Relaxed structures: Fm-3m Pt(110) on Im-3m W(110)

6 cells of Pt(110) on 9 of W(110), with [1-10] along [1-15]; the film is strained by −1.7% and −1.7% in the plane and +3.1% along its normal. The learned potential PET-MAD placed the film on the substrate, for up to three pairs of terminations. DFT then relaxed up to 6 Å on each side of the interface, with the rest of the substrate held and the rest of the film rigid, and the same atoms of each slab alone.

The interface (Pt54W54), relaxed in r2SCAN+rVV10:
108
Lattice="-2.7356 -7.7376 0 8.2069 0 0 0 0 38.4" pbc="T T F"
W -1.823 -6.445 6.921
W 0.913 -6.445 6.921
W 3.648 -6.445 6.921
W 0.001 -3.866 6.921
W 2.737 -3.866 6.921
W 5.472 -3.866 6.921
W 1.825 -1.287 6.921
W 4.56 -1.287 6.921
W 7.296 -1.287 6.921
W -2.734 -7.736 9.072
W 0.001 -7.736 9.072
W 2.737 -7.736 9.072
W -0.911 -5.157 9.072
W 1.825 -5.157 9.072
W 4.561 -5.157 9.072
W 0.913 -2.578 9.072
W 3.649 -2.578 9.072
W 6.384 -2.578 9.072
W -1.824 -6.448 11.3
W 0.912 -6.448 11.3
W 3.647 -6.448 11.3
W 0 -3.869 11.3
W 2.736 -3.869 11.3
W 5.471 -3.869 11.3
W 1.824 -1.29 11.3
W 4.559 -1.29 11.3
W 7.295 -1.29 11.3
W 0.003 -7.736 13.534
W -0.913 -5.161 13.538
W 1.826 -5.156 13.53
W 4.56 -5.163 13.534
W 0.913 -2.577 13.538
W 3.647 -2.575 13.534
W 6.381 -2.582 13.53
W 5.471 0 13.54
W 8.204 -0.002 13.534
W 0.929 -6.448 15.749
W 7.277 -1.291 15.748
W 3.648 -6.463 15.794
W -1.829 -6.441 15.773
W 0 -3.869 15.772
W 2.75 -3.852 15.752
W 5.457 -3.886 15.752
W 1.829 -1.298 15.773
W 4.559 -1.275 15.794
W 0.003 -7.68 17.946
W 1.852 -5.108 17.912
W 6.355 -2.63 17.913
W -0.005 -0.059 17.944
W -0.884 -5.175 17.972
W 4.529 -5.165 18.025
W 0.885 -2.564 17.97
W 3.678 -2.572 18.024
W 5.471 -0.001 18.14
Pt 1.075 -6.099 20.042
Pt 7.144 -1.64 20.041
Pt 4.979 -6.759 20.15
Pt 5.904 -4.19 20.051
Pt 2.309 -3.546 20.051
Pt 3.247 -0.979 20.15
Pt 0.004 -3.871 21.46
Pt 5.478 -0.002 21.499
Pt -1.016 -6.423 21.58
Pt 1.03 -1.321 21.578
Pt 3.625 -5.137 21.693
Pt 4.591 -2.604 21.697
Pt 1.321 -5.81 22.939
Pt 6.897 -1.933 22.937
Pt 5.004 -7.111 22.998
Pt 5.964 -4.514 23.017
Pt 2.253 -3.23 23.018
Pt 3.213 -0.632 23
Pt -0.902 -6.457 24.421
Pt 3.636 -5.163 24.438
Pt 0.005 -3.872 24.409
Pt 4.582 -2.58 24.439
Pt 0.912 -1.286 24.421
Pt 5.477 -0.003 24.393
Pt 5.021 -7.095 25.845
Pt 1.373 -5.806 25.845
Pt 5.933 -4.516 25.845
Pt 2.285 -3.226 25.845
Pt 6.844 -1.937 25.845
Pt 3.197 -0.647 25.845
Pt -0.907 -6.45 27.256
Pt 3.653 -5.161 27.256
Pt 0.005 -3.871 27.256
Pt 4.565 -2.581 27.256
Pt 0.917 -1.292 27.256
Pt 5.477 -0.002 27.256
Pt 5.021 -7.095 28.694
Pt 1.373 -5.805 28.694
Pt 5.933 -4.516 28.694
Pt 2.285 -3.226 28.694
Pt 6.845 -1.937 28.694
Pt 3.197 -0.647 28.694
Pt -0.903 -6.452 30.198
Pt 3.656 -5.162 30.198
Pt 0.008 -3.873 30.198
Pt 4.568 -2.583 30.198
Pt 0.92 -1.294 30.198
Pt 5.48 -0.004 30.198
Pt 5.025 -7.096 31.45
Pt 1.377 -5.806 31.45
Pt 5.937 -4.517 31.45
Pt 2.289 -3.227 31.45
Pt 6.849 -1.938 31.45
Pt 3.201 -0.648 31.45

The strained slab of Fm-3m Pt(110) alone (Pt54), relaxed in r2SCAN+rVV10:
54
Lattice="-2.7356 -7.7376 0 8.2069 0 0 0 0 25.6" pbc="T T F"
Pt 5.025 -7.095 7.247
Pt 1.377 -5.806 7.247
Pt 5.937 -4.517 7.247
Pt 2.289 -3.227 7.247
Pt 6.849 -1.937 7.247
Pt 3.201 -0.647 7.247
Pt -0.903 -6.451 8.486
Pt 3.657 -5.162 8.485
Pt 0.009 -3.872 8.486
Pt 4.569 -2.582 8.483
Pt 0.921 -1.293 8.485
Pt 5.48 -0.003 8.483
Pt 5.024 -7.097 9.991
Pt 1.376 -5.807 9.992
Pt 5.935 -4.517 9.991
Pt 2.288 -3.228 9.991
Pt 6.847 -1.938 9.991
Pt 3.2 -0.649 9.991
Pt -0.904 -6.452 11.383
Pt 3.656 -5.162 11.383
Pt 0.008 -3.873 11.383
Pt 4.567 -2.583 11.383
Pt 0.92 -1.293 11.383
Pt 5.479 -0.004 11.383
Pt 5.023 -7.096 12.805
Pt 1.376 -5.807 12.805
Pt 5.935 -4.517 12.805
Pt 2.288 -3.228 12.805
Pt 6.847 -1.938 12.805
Pt 3.2 -0.648 12.805
Pt -0.904 -6.451 14.216
Pt 3.655 -5.162 14.216
Pt 0.008 -3.872 14.216
Pt 4.567 -2.583 14.216
Pt 0.92 -1.293 14.216
Pt 5.479 -0.003 14.216
Pt 5.024 -7.096 15.654
Pt 1.376 -5.807 15.654
Pt 5.935 -4.517 15.654
Pt 2.288 -3.227 15.654
Pt 6.847 -1.938 15.654
Pt 3.2 -0.648 15.654
Pt -0.901 -6.453 17.158
Pt 3.659 -5.164 17.158
Pt 0.011 -3.874 17.158
Pt 4.571 -2.584 17.158
Pt 0.923 -1.295 17.158
Pt 5.482 -0.005 17.158
Pt 5.028 -7.097 18.409
Pt 1.38 -5.808 18.409
Pt 5.94 -4.518 18.409
Pt 2.292 -3.228 18.409
Pt 6.851 -1.939 18.409
Pt 3.204 -0.649 18.409
